Relaxed surfaces of ZnAl5Ti4 (P4/m)

Miller indices refer to the conventional cell with roughly a = 6.3 Å, c = 4.0 Å. A slab's termination, or an adsorbate's site, needn't be the most stable one. Unless it was free, the lattice is the bulk crystal's, which may come from another functional.

A (121) slab (20 Al, 16 Ti and 4 Zn atoms), relaxed in r2SCAN:
40
Lattice="7.4462 0 0 -3.1796 9.2139 0 0 0 21.7692" pbc="T T F"
Al 2.676 0.924 7.321
Al 0.556 2.748 7.337
Al 5.838 4.568 7.324
Zn 0.105 0.075 7.41
Ti 1.023 5.566 7.448
Al 3.668 6.407 7.405
Al 1.509 8.25 7.427
Ti 5.366 1.807 7.498
Ti -1.119 7.339 7.54
Ti 3.203 3.635 7.596
Ti 3.215 8.062 9.644
Al 6.907 1.551 9.731
Zn 2.109 2.424 9.722
Al 4.833 3.374 9.726
Ti 0.098 4.258 9.721
Al 2.661 5.261 9.713
Ti 4.189 0.682 9.761
Ti 5.299 6.083 9.794
Al 0.538 7.07 9.751
Al -1.573 8.88 9.751
Al 5.862 0.31 12.018
Ti 1.101 1.297 11.975
Ti 6.301 3.122 12.048
Al 1.567 4.006 12.043
Zn 4.291 4.956 12.047
Al -0.507 5.83 12.039
Ti 2.211 6.699 12.008
Al -2.653 7.714 12.018
Al 3.739 2.12 12.056
Ti 0.005 8.533 12.126
Ti 0.073 0.042 14.229
Ti 3.197 3.746 14.173
Ti 5.377 1.814 14.321
Ti 1.034 5.573 14.271
Al 1.711 8.344 14.342
Al 2.732 0.974 14.364
Al 0.562 2.813 14.445
Al 5.843 4.633 14.432
Al 3.724 6.457 14.448
Zn -1.151 7.305 14.359

A (121) slab with H added as an adsorbate (20 Al, 1 H, 16 Ti and 4 Zn atoms), relaxed in r2SCAN with the first 20 atoms held:
41
Lattice="7.4462 0 0 -3.1796 9.2139 0 0 0 21.7692" pbc="T T F"
Al 2.676 0.924 6.071
Al 0.556 2.748 6.087
Al 5.838 4.568 6.074
Zn 0.105 0.075 6.16
Ti 5.366 1.807 6.248
Ti 1.023 5.566 6.198
Al 3.668 6.407 6.155
Al 1.509 8.25 6.177
Ti 3.203 3.635 6.346
Ti -1.119 7.339 6.29
Ti 3.215 8.062 8.394
Ti 4.189 0.682 8.511
Al 6.907 1.551 8.481
Zn 2.109 2.424 8.472
Al 4.833 3.374 8.476
Ti 0.098 4.258 8.471
Al 2.661 5.261 8.463
Ti 5.299 6.083 8.544
Al 0.538 7.07 8.501
Al -1.573 8.88 8.501
Ti 1.103 1.303 10.732
Al 5.866 0.308 10.772
Al 3.741 2.12 10.81
Ti 6.307 3.125 10.807
Al 1.578 4.015 10.778
Zn 4.294 4.958 10.794
Al -0.505 5.828 10.791
Ti 2.218 6.706 10.757
Al -2.651 7.714 10.766
Ti 0.004 8.534 10.877
Ti 3.196 3.758 12.917
Ti 0.08 0.031 12.999
Ti 1.037 5.573 13.013
Al 2.746 0.979 13.112
Ti 5.383 1.805 13.068
Zn -1.141 7.31 13.11
Al 1.705 8.34 13.089
Al 0.591 2.843 13.151
Al 5.843 4.635 13.18
Al 3.728 6.465 13.199
H -0.456 1.511 14.074

A (121) slab with H added as an adsorbate (20 Al, 1 H, 16 Ti and 4 Zn atoms), relaxed in r2SCAN with the first 20 atoms held:
41
Lattice="7.4462 0 0 -3.1796 9.2139 0 0 0 21.7692" pbc="T T F"
Al 2.676 0.924 6.071
Al 0.556 2.748 6.087
Al 5.838 4.568 6.074
Zn 0.105 0.075 6.16
Ti 5.366 1.807 6.248
Ti 1.023 5.566 6.198
Al 3.668 6.407 6.155
Al 1.509 8.25 6.177
Ti 3.203 3.635 6.346
Ti -1.119 7.339 6.29
Ti 3.215 8.062 8.394
Ti 4.189 0.682 8.511
Al 6.907 1.551 8.481
Zn 2.109 2.424 8.472
Al 4.833 3.374 8.476
Ti 0.098 4.258 8.471
Al 2.661 5.261 8.463
Ti 5.299 6.083 8.544
Al 0.538 7.07 8.501
Al -1.573 8.88 8.501
Ti 1.112 1.306 10.739
Al 5.863 0.303 10.771
Al 3.747 2.121 10.809
Ti 6.317 3.129 10.811
Al 1.571 4.006 10.768
Zn 4.293 4.948 10.795
Al -0.51 5.83 10.786
Ti 2.213 6.69 10.76
Al -2.653 7.712 10.769
Ti 0.001 8.533 10.871
Ti 3.164 3.755 12.912
Ti 0.075 0.022 12.987
Ti 1.022 5.534 13.019
Al 2.73 0.96 13.111
Ti 5.366 1.794 13.073
Zn -1.136 7.297 13.117
Al 1.704 8.32 13.095
Al 0.496 2.735 13.198
Al 5.815 4.625 13.177
Al 3.733 6.457 13.177
H 1.629 4.021 14.011

A (121) slab with H added as an adsorbate (20 Al, 1 H, 16 Ti and 4 Zn atoms), relaxed in r2SCAN with the first 20 atoms held:
41
Lattice="7.4462 0 0 -3.1796 9.2139 0 0 0 21.7692" pbc="T T F"
Al 2.676 0.924 6.071
Al 0.556 2.748 6.087
Al 5.838 4.568 6.074
Zn 0.105 0.075 6.16
Ti 5.366 1.807 6.248
Ti 1.023 5.566 6.198
Al 3.668 6.407 6.155
Al 1.509 8.25 6.177
Ti 3.203 3.635 6.346
Ti -1.119 7.339 6.29
Ti 3.215 8.062 8.394
Ti 4.189 0.682 8.511
Al 6.907 1.551 8.481
Zn 2.109 2.424 8.472
Al 4.833 3.374 8.476
Ti 0.098 4.258 8.471
Al 2.661 5.261 8.463
Ti 5.299 6.083 8.544
Al 0.538 7.07 8.501
Al -1.573 8.88 8.501
Ti 1.104 1.299 10.743
Ti 2.211 6.694 10.744
Al 5.863 0.308 10.779
Al 3.738 2.121 10.796
Ti 6.301 3.122 10.8
Al 1.565 4.006 10.785
Zn 4.289 4.954 10.795
Al -0.497 5.828 10.768
Al -2.645 7.71 10.778
Ti 0.011 8.535 10.877
Ti 3.19 3.729 12.914
Ti 0.104 0.025 12.998
Ti 1.028 5.59 13.013
Ti 5.332 1.819 13.075
Zn -1.149 7.264 13.108
Al 1.707 8.34 13.081
Al 2.684 0.97 13.175
Al 0.534 2.835 13.167
Al 5.837 4.629 13.183
Al 3.705 6.445 13.176
H -1.576 9.093 14.131

A (121) slab with OH added as an adsorbate (20 Al, 1 H, 1 O, 16 Ti and 4 Zn atoms), relaxed in r2SCAN with the first 20 atoms held:
42
Lattice="7.4462 0 0 -3.1796 9.2139 0 0 0 21.7692" pbc="T T F"
Al 2.676 0.924 6.071
Al 0.556 2.748 6.087
Al 5.838 4.568 6.074
Zn 0.105 0.075 6.16
Ti 5.366 1.807 6.248
Ti 1.023 5.566 6.198
Al 3.668 6.407 6.155
Al 1.509 8.25 6.177
Ti 3.203 3.635 6.346
Ti -1.119 7.339 6.29
Ti 3.215 8.062 8.394
Ti 4.189 0.682 8.511
Al 6.907 1.551 8.481
Zn 2.109 2.424 8.472
Al 4.833 3.374 8.476
Ti 0.098 4.258 8.471
Al 2.661 5.261 8.463
Ti 5.299 6.083 8.544
Al 0.538 7.07 8.501
Al -1.573 8.88 8.501
Ti 2.218 6.704 10.741
Al 5.868 0.302 10.782
Ti 1.099 1.303 10.764
Al 3.743 2.116 10.804
Ti 6.31 3.12 10.836
Al 1.589 4.014 10.766
Zn 4.289 4.954 10.791
Al -0.507 5.826 10.78
Al -2.654 7.715 10.767
Ti 0.001 8.53 10.855
Ti 3.201 3.742 12.913
Ti 0.074 0.006 13.034
Ti 1.024 5.566 12.993
Al 1.68 8.309 13.049
Al 2.762 0.966 13.091
Ti 5.364 1.779 13.085
Zn -1.132 7.323 13.112
Al 0.611 2.869 13.162
Al -1.61 4.664 13.164
Al 3.713 6.466 13.198
O -0.397 1.611 14.307
H -0.361 1.611 15.27

A (121) slab with OH added as an adsorbate (20 Al, 1 H, 1 O, 16 Ti and 4 Zn atoms), relaxed in r2SCAN with the first 20 atoms held:
42
Lattice="7.4462 0 0 -3.1796 9.2139 0 0 0 21.7692" pbc="T T F"
Al 2.676 0.924 6.071
Al 0.556 2.748 6.087
Al 5.838 4.568 6.074
Zn 0.105 0.075 6.16
Ti 5.366 1.807 6.248
Ti 1.023 5.566 6.198
Al 3.668 6.407 6.155
Al 1.509 8.25 6.177
Ti 3.203 3.635 6.346
Ti -1.119 7.339 6.29
Ti 3.215 8.062 8.394
Ti 4.189 0.682 8.511
Al 6.907 1.551 8.481
Zn 2.109 2.424 8.472
Al 4.833 3.374 8.476
Ti 0.098 4.258 8.471
Al 2.661 5.261 8.463
Ti 5.299 6.083 8.544
Al 0.538 7.07 8.501
Al -1.573 8.88 8.501
Ti 1.093 1.306 10.735
Al 5.853 0.312 10.755
Al 3.723 2.114 10.789
Ti 6.284 3.119 10.791
Al 1.558 4.004 10.79
Zn 4.29 4.955 10.794
Al -0.505 5.831 10.792
Ti 2.218 6.691 10.755
Al -2.641 7.713 10.78
Ti 0.02 8.537 10.885
Ti 3.209 3.726 12.912
Ti -0.001 0.023 12.985
Ti 1.039 5.546 13.023
Al 2.545 0.772 13.128
Ti 5.295 1.814 13.087
Al -1.595 4.647 13.148
Al 1.707 8.285 13.055
Al 0.472 2.808 13.162
Al 3.729 6.433 13.182
Zn -1.165 7.311 13.193
O 3.509 2.013 14.205
H 3.335 2.059 15.152
